Relaxed crystal structures

WB (P-6m2), relaxed in PBE:
{"group": "P-6m2", "cell": {"a": 2.972, "c": 3.016}, "sites": [["W", "1a", 0, 0, 0], ["B", "1d", "1/3", "2/3", 0.5]]}

W2BeB (Amm2), relaxed in PBE:
{"group": "Amm2", "cell": {"a": 3.179, "b": 3.195, "c": 8.613}, "sites": [["W", "2a", 0, 0, 0.152], ["W", "2b", 0.5, 0, 0.8564], ["B", "2a", 0, 0, 0.438], ["Be", "2b", 0.5, 0, 0.5674]]}

Ta2BeB (Amm2), relaxed in PBE:
{"group": "Amm2", "cell": {"a": 3.263, "b": 3.332, "c": 8.919}, "sites": [["Ta", "2a", 0, 0, 0.152], ["Ta", "2b", 0.5, 0, 0.8595], ["B", "2a", 0, 0, 0.4395], ["Be", "2b", 0.5, 0, 0.5663]]}
